Relaxed structures from a DFT study of an ordered alloy with As on 1 of 8 N sites in AlN (P63mc); wurtzite structure, neutral Al8N7As cell of symmetry P3m1, in shear on (10-10) along [-12-10]

They can include metastable forms, forms that only their symmetry keeps from distorting, and reference structures, such as a clean host or a free molecule. Many lattices were held, and may come from another functional.

The crystal with its guest (Al8N7As), relaxed in r2SCAN with the lattice free:
{"group": "P3m1", "cell": {"a": 6.443, "c": 5.145}, "sites": [["Al", "1a", 0, 0, 0.901], ["Al", "1b", "1/3", "2/3", 0.5075], ["Al", "3d", 0.3748, 0.1874, 0.5147], ["Al", "3d", 0.5002, 0.0005, 0.0088], ["As", "1a", 0, 0, 0.3598], ["N", "1b", "1/3", "2/3", 0.8889], ["N", "3d", 0.0006, 0.5003, 0.3841], ["N", "3d", 0.3499, 0.175, 0.8786]]}

The crystal with its guest (8 Al, 1 As and 7 N atoms), relaxed in r2SCAN with its shear strain held at 1.4% and its other strains free:
16
Lattice="0.0028 5.1441 0 -3.1429 0 5.5809 3.2991 0 5.5809" pbc="T T T"
N -0.055 4.52 1.904
Al -0.169 2.645 1.971
Al 0.048 0.046 3.717
N 0.058 1.976 3.717
Al -1.553 2.648 4.419
N -1.554 4.52 4.558
Al 1.669 2.61 4.651
N 1.668 4.572 4.651
Al 1.703 0.045 6.514
As -1.498 1.851 6.51
N 1.713 1.976 6.508
Al -1.513 4.635 6.511
N 0.183 4.52 7.491
Al 0.31 2.65 7.562
Al 0.13 0.045 9.302
N 0.131 1.976 9.307

The crystal with its guest (8 Al, 1 As and 7 N atoms), relaxed in r2SCAN with its shear strain held at 3.5% and its other strains free:
16
Lattice="0.0076 5.1426 0 -3.0227 -0.0015 5.5863 3.4133 -0.0015 5.5863" pbc="T T T"
N -0.017 4.517 1.904
Al -0.119 2.639 1.965
Al 0.123 0.046 3.718
N 0.142 1.975 3.712
Al -1.465 2.646 4.423
N -1.467 4.518 4.564
Al 1.755 2.608 4.658
N 1.753 4.57 4.659
Al 1.841 0.043 6.521
As -1.326 1.85 6.51
N 1.865 1.974 6.514
Al -1.365 4.632 6.516
N 0.338 4.518 7.505
Al 0.475 2.651 7.577
Al 0.322 0.04 9.315
N 0.331 1.971 9.321

The crystal with its guest (8 Al, 1 As and 7 N atoms), relaxed in r2SCAN with its shear strain held at 7% and its other strains free:
16
Lattice="0.0163 5.1374 0 -2.8168 -0.0056 5.6044 3.598 -0.0056 5.6044" pbc="T T T"
N 0.05 4.509 1.909
Al -0.035 2.627 1.96
Al 0.247 0.045 3.724
N 0.282 1.972 3.704
Al -1.316 2.642 4.435
N -1.319 4.511 4.583
Al 1.896 2.601 4.68
N 1.891 4.562 4.685
Al 2.068 0.038 6.545
As -1.036 1.846 6.513
N 2.118 1.967 6.535
Al -1.113 4.623 6.532
N 0.595 4.509 7.544
Al 0.748 2.647 7.616
Al 0.641 0.031 9.351
N 0.663 1.961 9.356

The crystal with its guest (8 Al, 1 As and 7 N atoms), relaxed in r2SCAN with its shear strain held at 10.5% and its other strains free:
16
Lattice="0.0244 5.1281 0 -2.6047 -0.0113 5.6323 3.7765 -0.0113 5.6323" pbc="T T T"
N 0.118 4.498 1.92
Al 0.053 2.61 1.957
Al 0.372 0.041 3.736
N 0.421 1.964 3.696
Al -1.166 2.635 4.452
N -1.17 4.501 4.611
Al 2.03 2.59 4.717
N 2.024 4.549 4.726
As -0.739 1.84 6.513
Al 2.293 0.032 6.584
N 2.369 1.956 6.568
Al -0.856 4.61 6.557
N 0.851 4.496 7.602
Al 1.019 2.639 7.669
Al 0.958 0.019 9.404
N 0.992 1.947 9.406

The crystal with its guest (8 Al, 1 As and 7 N atoms), relaxed in r2SCAN with its shear strain held at 14% and its other strains free:
16
Lattice="0.0303 5.1148 0 -2.3867 -0.0185 5.6668 3.9491 -0.0185 5.6668" pbc="T T T"
N 0.192 4.482 1.933
Al 0.146 2.591 1.954
Al 0.496 0.036 3.749
N 0.553 1.953 3.683
Al -1.017 2.625 4.472
N -1.022 4.486 4.645
Al 2.152 2.574 4.77
N 2.149 4.53 4.779
As -0.432 1.836 6.506
Al 2.519 0.021 6.633
N 2.621 1.941 6.616
Al -0.593 4.593 6.583
Al 1.289 2.625 7.737
N 1.106 4.477 7.674
Al 1.272 0.004 9.47
N 1.312 1.93 9.468

The crystal with its guest (8 Al, 1 As and 7 N atoms), relaxed in r2SCAN with its shear strain held at 17.5% and its other strains free:
16
Lattice="0.0357 5.0976 0 -2.161 -0.0221 5.7071 4.114 -0.0221 5.7071" pbc="T T T"
Al 0.249 2.572 1.946
N 0.279 4.465 1.941
N 0.673 1.94 3.66
Al 0.618 0.03 3.755
Al -0.876 2.614 4.489
N -0.872 4.471 4.681
Al 2.249 2.555 4.847
N 2.262 4.511 4.846
As -0.103 1.842 6.484
Al -0.311 4.581 6.603
Al 2.749 0.016 6.693
N 2.876 1.928 6.685
Al 1.559 2.612 7.825
N 1.365 4.461 7.759
Al 1.579 -0.005 9.55
N 1.613 1.916 9.549

The crystal with its guest (8 Al, 1 As and 7 N atoms), relaxed in r2SCAN with its shear strain held at 21% and its other strains free:
16
Lattice="0.0331 5.08 0 -1.9349 -0.0228 5.745 4.2785 -0.0228 5.745" pbc="T T T"
Al 0.343 2.561 1.941
N 0.369 4.451 1.94
N 0.781 1.928 3.637
Al 0.74 0.027 3.75
Al -0.742 2.602 4.511
N -0.727 4.457 4.71
Al 2.34 2.537 4.926
N 2.367 4.496 4.913
As 0.217 1.856 6.46
Al -0.023 4.57 6.611
Al 2.99 0.013 6.754
N 3.126 1.918 6.756
N 1.622 4.446 7.841
Al 1.819 2.599 7.913
Al 1.885 -0.01 9.626
N 1.908 1.905 9.632

The crystal with its guest (8 Al, 1 As and 7 N atoms), relaxed in r2SCAN with its shear strain held at 19.25% and its other strains free:
16
Lattice="0.0349 5.088 0 -2.0476 -0.0226 5.7268 4.1959 -0.0226 5.7268" pbc="T T T"
Al 0.298 2.566 1.942
N 0.324 4.457 1.941
N 0.728 1.933 3.647
Al 0.679 0.028 3.753
Al -0.808 2.608 4.499
N -0.799 4.463 4.696
Al 2.292 2.545 4.888
N 2.315 4.503 4.881
As 0.061 1.849 6.471
Al -0.167 4.575 6.608
Al 2.868 0.014 6.725
N 3.001 1.922 6.721
N 1.492 4.453 7.801
Al 1.69 2.606 7.871
Al 1.731 -0.008 9.589
N 1.761 1.91 9.593

The crystal with its guest (8 Al, 1 As and 7 N atoms), relaxed in r2SCAN with its shear strain held at 28% and its other strains free:
16
Lattice="0.0204 5.0681 0 -1.4945 -0.0138 5.8013 4.6192 -0.0138 5.8013" pbc="T T T"
N 0.556 4.458 1.921
Al 0.481 2.583 1.96
N 0.985 1.929 3.617
Al 0.96 0.04 3.709
Al -0.474 2.589 4.581
N -0.457 4.449 4.747
Al 2.601 2.549 5.012
N 2.564 4.491 5.036
As 0.748 1.873 6.461
Al 0.584 4.555 6.575
Al 3.509 0.031 6.862
N 3.61 1.928 6.853
Al 2.32 2.59 8.029
N 2.155 4.443 7.972
Al 2.497 -0.007 9.745
N 2.523 1.904 9.742

The crystal with its guest (8 Al, 1 As and 7 N atoms), relaxed in r2SCAN with its shear strain held at 24.5% and its other strains free:
16
Lattice="0.0288 5.0691 0 -1.714 -0.0205 5.776 4.4482 -0.0205 5.776" pbc="T T T"
Al 0.416 2.563 1.949
N 0.456 4.447 1.936
N 0.888 1.925 3.626
Al 0.857 0.029 3.737
Al -0.606 2.593 4.543
N -0.586 4.449 4.735
Al 2.465 2.536 4.977
N 2.475 4.488 4.972
As 0.495 1.865 6.455
Al 0.269 4.559 6.605
Al 3.24 0.016 6.805
N 3.369 1.917 6.81
N 1.882 4.439 7.909
Al 2.072 2.59 7.978
Al 2.195 -0.011 9.688
N 2.216 1.901 9.694

The crystal with its guest (8 Al, 1 As and 7 N atoms), relaxed in r2SCAN with its shear strain held at 15.75% and its other strains free:
16
Lattice="0.0355 5.1058 0 -2.2734 -0.0221 5.6889 4.0311 -0.0221 5.6889" pbc="T T T"
N 0.236 4.472 1.939
Al 0.199 2.579 1.95
N 0.616 1.945 3.673
Al 0.556 0.032 3.754
Al -0.943 2.619 4.482
N -0.945 4.478 4.665
Al 2.203 2.563 4.809
N 2.207 4.519 4.814
As -0.267 1.836 6.498
Al -0.452 4.585 6.596
Al 2.632 0.016 6.666
N 2.748 1.932 6.65
N 1.237 4.466 7.719
Al 1.425 2.616 7.783
Al 1.424 -0.004 9.513
N 1.466 1.92 9.511

The crystal with its guest (Al8N7As), relaxed in PBEsol with the lattice free:
{"group": "P3m1", "cell": {"a": 6.454, "c": 5.155}, "sites": [["Al", "1a", 0, 0, 0.102], ["Al", "1b", "1/3", "2/3", 0.492], ["Al", "3d", 0.3752, 0.1876, 0.4851], ["Al", "3d", 0.5001, 0.0001, 0.9908], ["As", "1a", 0, 0, 0.6425], ["N", "1b", "1/3", "2/3", 0.1108], ["N", "3d", 0.0015, 0.5007, 0.6158], ["N", "3d", 0.35, 0.175, 0.1205]]}

The crystal with its guest (8 Al, 1 As and 7 N atoms), relaxed in PBEsol with its shear strain held at 1.4% and its other strains free:
16
Lattice="0.0037 5.1549 0 -3.1481 -0.0001 5.5904 3.3047 -0.0001 5.5904" pbc="T T T"
N -0.055 4.533 1.907
Al -0.17 2.651 1.975
Al 0.05 0.048 3.725
N 0.063 1.981 3.726
Al -1.556 2.654 4.425
N -1.556 4.533 4.566
Al 1.671 2.618 4.659
N 1.671 4.583 4.659
Al 1.706 0.048 6.523
As -1.498 1.843 6.521
N 1.717 1.98 6.514
Al -1.515 4.629 6.522
N 0.184 4.534 7.504
Al 0.313 2.657 7.576
Al 0.129 0.047 9.319
N 0.127 1.98 9.326

The crystal with its guest (8 Al, 1 As and 7 N atoms), relaxed in PBEsol with its shear strain held at 3.5% and its other strains free:
16
Lattice="0.0099 5.1534 0 -3.0274 -0.002 5.5961 3.4187 -0.002 5.5961" pbc="T T T"
N -0.016 4.53 1.907
Al -0.118 2.645 1.969
Al 0.125 0.048 3.725
N 0.148 1.98 3.719
Al -1.467 2.653 4.428
N -1.468 4.531 4.572
Al 1.757 2.616 4.666
N 1.756 4.581 4.668
Al 1.844 0.045 6.531
As -1.323 1.841 6.521
N 1.871 1.978 6.52
Al -1.364 4.626 6.527
N 0.339 4.531 7.518
Al 0.48 2.658 7.593
Al 0.32 0.042 9.332
N 0.328 1.975 9.341

The crystal with its guest (8 Al, 1 As and 7 N atoms), relaxed in PBEsol with its shear strain held at 7% and its other strains free:
16
Lattice="0.021 5.1479 0 -2.8201 -0.0077 5.6152 3.6027 -0.0077 5.6152" pbc="T T T"
N 0.052 4.521 1.913
Al -0.03 2.631 1.961
Al 0.249 0.046 3.733
N 0.29 1.976 3.71
Al -1.317 2.647 4.439
N -1.319 4.523 4.592
Al 1.895 2.607 4.691
N 1.894 4.571 4.695
As -1.026 1.835 6.521
N 2.126 1.969 6.543
Al -1.108 4.615 6.544
Al 2.07 0.038 6.557
Al 0.755 2.652 7.634
N 0.597 4.52 7.56
Al 0.639 0.03 9.371
N 0.661 1.962 9.378

The crystal with its guest (8 Al, 1 As and 7 N atoms), relaxed in PBEsol with its shear strain held at 10.5% and its other strains free:
16
Lattice="0.0319 5.1384 0 -2.6059 -0.0162 5.6443 3.7796 -0.0162 5.6443" pbc="T T T"
N 0.124 4.508 1.925
Al 0.064 2.611 1.957
Al 0.373 0.04 3.745
N 0.43 1.966 3.7
Al -1.166 2.639 4.456
N -1.168 4.51 4.622
Al 2.026 2.593 4.732
N 2.026 4.556 4.739
As -0.72 1.827 6.517
Al 2.295 0.028 6.597
N 2.38 1.955 6.579
Al -0.846 4.599 6.569
N 0.855 4.503 7.621
Al 1.03 2.64 7.692
Al 0.955 0.013 9.427
N 0.989 1.943 9.431

The crystal with its guest (8 Al, 1 As and 7 N atoms), relaxed in PBEsol with its shear strain held at 14% and its other strains free:
16
Lattice="0.0414 5.1238 0 -2.3851 -0.0256 5.6803 3.9501 -0.0256 5.6803" pbc="T T T"
N 0.203 4.49 1.938
Al 0.163 2.589 1.951
N 0.563 1.953 3.684
Al 0.497 0.032 3.758
Al -1.017 2.627 4.474
N -1.017 4.494 4.658
Al 2.142 2.573 4.792
N 2.149 4.534 4.796
As -0.402 1.82 6.504
Al 2.52 0.014 6.649
N 2.634 1.936 6.63
Al -0.574 4.581 6.594
N 1.112 4.481 7.697
Al 1.302 2.623 7.765
Al 1.267 -0.005 9.497
N 1.307 1.921 9.498

The crystal with its guest (8 Al, 1 As and 7 N atoms), relaxed in PBEsol with its shear strain held at 17.5% and its other strains free:
16
Lattice="0.0466 5.1051 0 -2.1575 -0.031 5.7208 4.1138 -0.031 5.7208" pbc="T T T"
Al 0.268 2.569 1.942
N 0.294 4.47 1.943
N 0.682 1.938 3.661
Al 0.621 0.024 3.762
Al -0.877 2.615 4.492
N -0.867 4.477 4.693
Al 2.233 2.549 4.872
N 2.26 4.513 4.866
As -0.067 1.825 6.479
Al -0.285 4.566 6.611
Al 2.753 0.005 6.71
N 2.888 1.921 6.7
N 1.371 4.461 7.783
Al 1.57 2.607 7.856
Al 1.573 -0.017 9.578
N 1.606 1.904 9.582

The crystal with its guest (8 Al, 1 As and 7 N atoms), relaxed in PBEsol with its shear strain held at 21% and its other strains free:
16
Lattice="0.0435 5.0875 0 -1.9327 -0.0311 5.7561 4.2803 -0.0311 5.7561" pbc="T T T"
Al 0.354 2.561 1.942
N 0.382 4.458 1.942
N 0.793 1.93 3.643
Al 0.745 0.021 3.757
Al -0.743 2.602 4.518
N -0.721 4.463 4.723
Al 2.334 2.533 4.942
N 2.367 4.498 4.929
As 0.24 1.837 6.46
Al 0.003 4.554 6.616
Al 2.994 0.003 6.763
N 3.135 1.914 6.763
Al 1.827 2.593 7.936
N 1.628 4.447 7.858
Al 1.884 -0.022 9.648
N 1.907 1.893 9.657

The crystal with its guest (8 Al, 1 As and 7 N atoms), relaxed in PBEsol with its shear strain held at 24.5% and its other strains free:
16
Lattice="0.0372 5.0758 0 -1.7119 -0.0282 5.7841 4.4507 -0.0282 5.7841" pbc="T T T"
N 0.467 4.456 1.939
Al 0.421 2.565 1.952
N 0.902 1.929 3.636
Al 0.867 0.024 3.743
Al -0.607 2.593 4.553
N -0.581 4.456 4.747
Al 2.462 2.531 4.986
N 2.474 4.491 4.985
As 0.51 1.844 6.458
Al 0.293 4.541 6.606
Al 3.246 0.006 6.809
N 3.375 1.915 6.808
N 1.886 4.438 7.919
Al 2.078 2.583 7.994
Al 2.196 -0.024 9.701
N 2.219 1.889 9.711

The crystal with its guest (8 Al, 1 As and 7 N atoms), relaxed in PBEsol with its shear strain held at 19.25% and its other strains free:
16
Lattice="0.0461 5.096 0 -2.0451 -0.0321 5.739 4.197 -0.0321 5.739" pbc="T T T"
Al 0.313 2.563 1.941
N 0.338 4.463 1.943
N 0.739 1.933 3.652
Al 0.683 0.022 3.761
Al -0.809 2.608 4.505
N -0.793 4.469 4.709
Al 2.283 2.54 4.908
N 2.313 4.504 4.898
As 0.089 1.83 6.468
Al -0.141 4.559 6.615
Al 2.872 0.002 6.738
N 3.012 1.916 6.732
N 1.499 4.452 7.822
Al 1.7 2.599 7.898
Al 1.728 -0.021 9.614
N 1.757 1.897 9.621

The crystal with its guest (8 Al, 1 As and 7 N atoms), relaxed in PBEsol with its shear strain held at 28% and its other strains free:
16
Lattice="-0.0127 5.0486 0 -1.5087 -0.0351 5.779 4.6387 -0.0351 5.779" pbc="T T T"
Al 0.717 2.611 2.065
N 0.962 4.451 2.063
N 0.464 1.927 3.742
Al 0.576 0.017 3.848
Al 2.097 2.565 4.536
N 2.093 4.43 4.792
N -1.029 4.455 4.947
Al -1.059 2.501 4.982
As 0.957 1.846 6.503
Al 4.23 -0.001 6.725
N 4.071 1.905 6.69
Al 1.122 4.496 6.673
N 2.651 4.394 7.819
Al 2.705 2.493 7.883
Al 2.188 -0.046 9.602
N 2.194 1.865 9.592

The crystal with its guest (8 Al, 1 As and 7 N atoms), relaxed in PBEsol with its shear strain held at 27.12% and its other strains free:
16
Lattice="0.0303 5.0744 0 -1.5462 -0.0211 5.8006 4.5778 -0.0211 5.8006" pbc="T T T"
N 0.541 4.464 1.929
Al 0.469 2.58 1.964
N 0.978 1.935 3.634
Al 0.946 0.034 3.724
Al -0.51 2.59 4.584
N -0.485 4.456 4.759
Al 2.561 2.542 5.006
N 2.538 4.495 5.028
As 0.695 1.85 6.463
Al 0.529 4.537 6.582
Al 3.45 0.021 6.843
N 3.556 1.927 6.834
Al 2.263 2.587 8.024
N 2.09 4.445 7.96
Al 2.425 -0.017 9.737
N 2.449 1.894 9.738

The crystal with its guest (8 Al, 1 As and 7 N atoms), relaxed in PBEsol with its shear strain held at 26.25% and its other strains free:
16
Lattice="0.0322 5.0743 0 -1.601 -0.0246 5.7957 4.5354 -0.0246 5.7957" pbc="T T T"
N 0.516 4.46 1.934
Al 0.454 2.574 1.961
N 0.954 1.932 3.636
Al 0.92 0.029 3.733
Al -0.543 2.589 4.576
N -0.517 4.454 4.756
Al 2.525 2.537 4.996
N 2.516 4.492 5.012
As 0.634 1.847 6.462
Al 0.45 4.536 6.592
Al 3.382 0.015 6.831
N 3.497 1.921 6.826
N 2.022 4.442 7.947
Al 2.203 2.584 8.014
Al 2.35 -0.022 9.726
N 2.372 1.89 9.729

The crystal with its guest (Al8N7As), relaxed in RPBE with the lattice free:
{"group": "P3m1", "cell": {"a": 6.528, "c": 5.219}, "sites": [["Al", "1b", "1/3", "2/3", 0.0995], ["Al", "1c", "2/3", "1/3", 0.4919], ["Al", "3d", 0.1458, 0.2916, 0.485], ["Al", "3d", 0.3328, 0.1664, 0.991], ["As", "1b", "1/3", "2/3", 0.6409], ["N", "1c", "2/3", "1/3", 0.1111], ["N", "3d", 0.1584, 0.3168, 0.1213], ["N", "3d", 0.3342, 0.1671, 0.6162]]}

The crystal with its guest (8 Al, 1 As and 7 N atoms), relaxed in RPBE with its shear strain held at 1.4% and its other strains free:
16
Lattice="0.003 5.2185 0 -3.1845 -0.0001 5.6547 3.3428 -0.0001 5.6547" pbc="T T T"
N -0.056 4.585 1.929
Al -0.172 2.684 1.998
Al 0.048 0.048 3.766
N 0.061 2.003 3.767
Al -1.573 2.687 4.476
N -1.574 4.586 4.619
Al 1.692 2.651 4.713
N 1.691 4.639 4.713
Al 1.725 0.047 6.6
As -1.517 1.874 6.596
N 1.736 2.003 6.592
Al -1.534 4.699 6.597
N 0.185 4.586 7.59
Al 0.316 2.69 7.663
Al 0.132 0.046 9.425
N 0.131 2.002 9.431

The crystal with its guest (8 Al, 1 As and 7 N atoms), relaxed in RPBE with its shear strain held at 3.5% and its other strains free:
16
Lattice="0.0083 5.2171 0 -3.0626 -0.0017 5.6602 3.4584 -0.0017 5.6602" pbc="T T T"
N -0.017 4.583 1.929
Al -0.121 2.679 1.992
Al 0.124 0.048 3.767
N 0.146 2.002 3.762
Al -1.484 2.686 4.479
N -1.485 4.583 4.625
Al 1.78 2.649 4.719
N 1.777 4.636 4.721
Al 1.864 0.045 6.608
As -1.343 1.872 6.597
N 1.891 2 6.598
Al -1.384 4.697 6.602
N 0.342 4.583 7.604
Al 0.484 2.691 7.678
Al 0.326 0.041 9.438
N 0.334 1.998 9.445

The crystal with its guest (8 Al, 1 As and 7 N atoms), relaxed in RPBE with its shear strain held at 7% and its other strains free:
16
Lattice="0.0182 5.212 0 -2.8541 -0.0052 5.6789 3.6456 -0.0052 5.6789" pbc="T T T"
N 0.051 4.576 1.935
Al -0.034 2.666 1.986
Al 0.249 0.048 3.775
N 0.29 1.999 3.754
Al -1.331 2.682 4.491
N -1.335 4.577 4.644
Al 1.923 2.643 4.743
N 1.918 4.628 4.747
Al 2.092 0.041 6.633
As -1.047 1.869 6.598
N 2.147 1.994 6.62
Al -1.129 4.689 6.62
N 0.603 4.575 7.644
Al 0.762 2.688 7.718
Al 0.648 0.032 9.474
N 0.672 1.988 9.481

The crystal with its guest (8 Al, 1 As and 7 N atoms), relaxed in RPBE with its shear strain held at 10.5% and its other strains free:
16
Lattice="0.0268 5.2036 0 -2.6393 -0.0132 5.7065 3.8266 -0.0132 5.7065" pbc="T T T"
N 0.12 4.563 1.947
Al 0.057 2.648 1.982
N 0.43 1.99 3.744
Al 0.374 0.043 3.787
Al -1.178 2.675 4.508
N -1.184 4.566 4.673
Al 2.06 2.631 4.78
N 2.054 4.613 4.787
As -0.744 1.861 6.597
Al -0.871 4.674 6.644
Al 2.318 0.031 6.67
N 2.403 1.98 6.654
N 0.863 4.559 7.702
Al 1.038 2.677 7.771
Al 0.969 0.017 9.527
N 1.005 1.972 9.53

The crystal with its guest (8 Al, 1 As and 7 N atoms), relaxed in RPBE with its shear strain held at 14% and its other strains free:
16
Lattice="0.0356 5.1903 0 -2.4181 -0.0216 5.7423 4.0011 -0.0216 5.7423" pbc="T T T"
Al 0.154 2.628 1.978
N 0.197 4.546 1.96
N 0.564 1.977 3.73
Al 0.498 0.037 3.801
Al -1.027 2.664 4.526
N -1.032 4.55 4.708
Al 2.184 2.614 4.835
N 2.182 4.594 4.843
As -0.428 1.855 6.588
Al 2.545 0.021 6.722
N 2.66 1.964 6.704
Al -0.601 4.657 6.671
Al 1.314 2.663 7.842
N 1.123 4.539 7.777
Al 1.286 0 9.597
N 1.33 1.952 9.595

The crystal with its guest (8 Al, 1 As and 7 N atoms), relaxed in RPBE with its shear strain held at 17.5% and its other strains free:
16
Lattice="0.0406 5.1732 0 -2.1907 -0.0274 5.7819 4.1695 -0.0274 5.7819" pbc="T T T"
Al 0.258 2.608 1.968
N 0.285 4.527 1.967
N 0.684 1.962 3.705
Al 0.621 0.031 3.808
Al -0.883 2.652 4.544
N -0.882 4.533 4.742
Al 2.284 2.594 4.912
N 2.298 4.574 4.908
As -0.093 1.858 6.565
Al -0.317 4.642 6.691
Al 2.779 0.011 6.783
N 2.918 1.947 6.773
Al 1.588 2.647 7.929
N 1.385 4.52 7.862
Al 1.597 -0.012 9.676
N 1.636 1.935 9.677

The crystal with its guest (8 Al, 1 As and 7 N atoms), relaxed in RPBE with its shear strain held at 21% and its other strains free:
16
Lattice="0.0397 5.1567 0 -1.9621 -0.0286 5.8214 4.3367 -0.0286 5.8214" pbc="T T T"
Al 0.353 2.596 1.964
N 0.378 4.512 1.966
N 0.792 1.951 3.682
Al 0.743 0.027 3.803
Al -0.749 2.642 4.565
N -0.733 4.52 4.773
Al 2.379 2.579 4.994
N 2.407 4.558 4.977
As 0.232 1.87 6.538
Al -0.025 4.631 6.701
Al 3.022 0.009 6.846
N 3.172 1.937 6.848
N 1.648 4.505 7.947
Al 1.852 2.634 8.021
Al 1.907 -0.017 9.756
N 1.935 1.924 9.763

The crystal with its guest (8 Al, 1 As and 7 N atoms), relaxed in RPBE with its shear strain held at 19.25% and its other strains free:
16
Lattice="0.0417 5.165 0 -2.0763 -0.0284 5.8023 4.253 -0.0284 5.8023" pbc="T T T"
Al 0.307 2.601 1.966
N 0.331 4.519 1.968
N 0.74 1.956 3.694
Al 0.682 0.028 3.807
Al -0.814 2.647 4.555
N -0.806 4.526 4.759
N 2.354 4.566 4.943
Al 2.333 2.586 4.951
As 0.071 1.863 6.553
Al -0.171 4.636 6.698
Al 2.899 0.01 6.815
N 3.045 1.942 6.81
N 1.517 4.512 7.905
Al 1.721 2.641 7.975
Al 1.752 -0.015 9.717
N 1.787 1.929 9.72

The crystal with its guest (8 Al, 1 As and 7 N atoms), relaxed in RPBE with its shear strain held at 20.12% and its other strains free:
16
Lattice="0.0404 5.1607 0 -2.0195 -0.0279 5.8118 4.2945 -0.0279 5.8118" pbc="T T T"
Al 0.33 2.599 1.965
N 0.354 4.516 1.967
N 0.765 1.953 3.688
Al 0.712 0.028 3.805
Al -0.782 2.645 4.56
N -0.77 4.523 4.766
Al 2.355 2.583 4.972
N 2.38 4.562 4.96
As 0.152 1.867 6.546
Al -0.098 4.634 6.699
Al 2.96 0.011 6.831
N 3.108 1.94 6.829
N 1.582 4.509 7.926
Al 1.787 2.639 7.998
Al 1.829 -0.015 9.736
N 1.86 1.928 9.742

The crystal with its guest (8 Al, 1 As and 7 N atoms), relaxed in RPBE with its shear strain held at 28% and its other strains free:
16
Lattice="0.0285 5.147 0 -1.5176 -0.0164 5.8826 4.6837 -0.0164 5.8826" pbc="T T T"
N 0.571 4.523 1.944
Al 0.492 2.622 1.984
N 0.994 1.952 3.659
Al 0.963 0.043 3.757
Al -0.476 2.631 4.634
N -0.456 4.513 4.807
Al 2.654 2.598 5.092
N 2.613 4.557 5.111
As 0.767 1.892 6.543
Al 0.591 4.619 6.664
Al 3.552 0.034 6.969
N 3.662 1.953 6.957
Al 2.357 2.632 8.146
N 2.192 4.508 8.088
Al 2.527 -0.009 9.886
N 2.555 1.928 9.883

The crystal with its guest (8 Al, 1 As and 7 N atoms), relaxed in RPBE with its shear strain held at 24.5% and its other strains free:
16
Lattice="0.0362 5.1464 0 -1.7397 -0.0254 5.8542 4.51 -0.0254 5.8542" pbc="T T T"
Al 0.426 2.6 1.972
N 0.467 4.51 1.962
N 0.898 1.947 3.67
Al 0.861 0.031 3.789
Al -0.611 2.632 4.597
N -0.589 4.511 4.797
Al 2.511 2.581 5.046
N 2.521 4.552 5.039
As 0.512 1.881 6.536
Al 0.271 4.621 6.697
Al 3.277 0.015 6.902
N 3.419 1.937 6.906
N 1.914 4.499 8.017
Al 2.109 2.627 8.089
Al 2.222 -0.017 9.821
N 2.246 1.921 9.828

The crystal with its guest (8 Al, 1 As and 7 N atoms), relaxed in RPBE with its shear strain held at 15.75% and its other strains free:
16
Lattice="0.0404 5.1819 0 -2.3041 -0.0252 5.763 4.085 -0.0252 5.763" pbc="T T T"
Al 0.208 2.616 1.973
N 0.241 4.535 1.965
N 0.627 1.969 3.719
Al 0.559 0.033 3.806
Al -0.952 2.659 4.535
N -0.955 4.542 4.727
Al 2.236 2.604 4.873
N 2.242 4.584 4.876
As -0.259 1.855 6.578
N 2.789 1.955 6.738
Al -0.459 4.649 6.684
Al 2.66 0.016 6.753
N 1.256 4.529 7.821
Al 1.453 2.655 7.886
Al 1.441 -0.007 9.638
N 1.485 1.943 9.637
